Relaxed surfaces of KGeP (R3m)

Miller indices refer to the conventional cell with roughly a = 3.7 Å, c = 18.7 Å. A slab's termination, or an adsorbate's site, needn't be the most stable one. Unless it was free, the lattice is the bulk crystal's, which may come from another functional.

A (11-20) slab (5 Ge, 5 K and 5 P atoms), relaxed in r2SCAN:
15
Lattice="6.4678 0 0 2.1559 6.2663 0 0 0 23.0283" pbc="T T F"
K 6.468 0.043 7.307
P 2.126 2.43 7.773
Ge 6.888 3.755 8.463
K 3.081 0.031 9.59
P 5.298 2.383 9.602
Ge 3.159 3.607 9.607
P 2.138 2.459 11.514
Ge 6.423 3.543 11.514
K 8.503 6.192 11.514
K 3.081 0.031 13.438
P 5.298 2.383 13.426
Ge 3.159 3.607 13.421
Ge 6.888 3.755 14.565
P 2.126 2.43 15.255
K 6.468 0.043 15.722

A (11-20) slab with H added as an adsorbate (5 Ge, 1 H, 5 K and 5 P atoms, net moment 1 μB), relaxed in r2SCAN with the first 9 atoms held:
16
Lattice="6.4678 0 0 2.1559 6.2663 0 0 0 23.0283" pbc="T T F"
K 6.468 0.043 6.057
P 2.126 2.43 6.523
Ge 6.888 3.755 7.213
K 3.081 0.031 8.34
P 5.298 2.383 8.352
Ge 3.159 3.607 8.357
P 2.138 2.459 10.264
Ge 6.423 3.543 10.264
K 8.503 6.192 10.264
Ge 3.197 3.588 12.11
P 5.331 2.399 12.158
K 5.335 6.213 12.225
P 1.969 2.42 13.861
Ge 6.305 3.484 14.015
K 2.114 6.089 14.455
H 2.599 3.038 14.981

A (11-20) slab with H added as an adsorbate (5 Ge, 1 H, 5 K and 5 P atoms), relaxed in r2SCAN with the first 9 atoms held:
16
Lattice="6.4678 0 0 2.1559 6.2663 0 0 0 23.0283" pbc="T T F"
K 6.468 0.043 6.057
P 2.126 2.43 6.523
Ge 6.888 3.755 7.213
K 3.081 0.031 8.34
P 5.298 2.383 8.352
Ge 3.159 3.607 8.357
P 2.138 2.459 10.264
Ge 6.423 3.543 10.264
K 8.503 6.192 10.264
P 5.329 2.418 12.108
Ge 3.177 3.486 12.175
K 5.297 6.223 12.396
Ge 6.514 3.454 13.943
P 2.215 2.62 14.097
K 2.183 6.168 14.709
H 5.862 2.589 15.093

A (11-20) slab with H added as an adsorbate (5 Ge, 1 H, 5 K and 5 P atoms, net moment 1 μB), relaxed in r2SCAN with the first 9 atoms held:
16
Lattice="6.4678 0 0 2.1559 6.2663 0 0 0 23.0283" pbc="T T F"
K 6.468 0.043 6.057
P 2.126 2.43 6.523
Ge 6.888 3.755 7.213
K 3.081 0.031 8.34
P 5.298 2.383 8.352
Ge 3.159 3.607 8.357
P 2.138 2.459 10.264
Ge 6.423 3.543 10.264
K 8.503 6.192 10.264
P 5.405 2.39 12.176
Ge 3.161 3.159 12.249
H 3.164 4.77 12.23
K 5.418 6.096 12.469
Ge 6.442 3.374 14.113
P 2.143 2.48 14.19
K 2.413 5.856 14.839

A (11-20) slab with H added as an adsorbate (5 Ge, 1 H, 5 K and 5 P atoms, net moment 1 μB), relaxed in r2SCAN with the first 9 atoms held:
16
Lattice="6.4678 0 0 2.1559 6.2663 0 0 0 23.0283" pbc="T T F"
K 6.468 0.043 6.057
P 2.126 2.43 6.523
Ge 6.888 3.755 7.213
K 3.081 0.031 8.34
P 5.298 2.383 8.352
Ge 3.159 3.607 8.357
P 2.138 2.459 10.264
Ge 6.423 3.543 10.264
K 8.503 6.192 10.264
P 5.304 2.43 12.174
Ge 3.136 3.563 12.159
K 5.397 6.14 12.184
H 1.42 1.329 13.034
P 1.974 2.322 13.903
Ge 6.365 3.524 13.978
K 8.388 6.257 14.636

A (11-20) slab (5 Ge, 5 K and 5 P atoms), relaxed in r2SCAN with the first 9 atoms held:
15
Lattice="6.4678 0 0 2.1559 6.2663 0 0 0 23.0283" pbc="T T F"
K 6.468 0.043 6.057
P 2.126 2.43 6.523
Ge 6.888 3.755 7.213
K 3.081 0.031 8.34
P 5.298 2.383 8.352
Ge 3.159 3.607 8.357
P 2.138 2.459 10.264
Ge 6.423 3.543 10.264
K 8.503 6.192 10.264
P 5.253 2.463 12.065
Ge 3.051 3.504 12.213
K 5.388 6.143 12.374
Ge 6.278 2.322 14.127
P 2.069 2.356 14.09
K 2.679 5.385 15.089
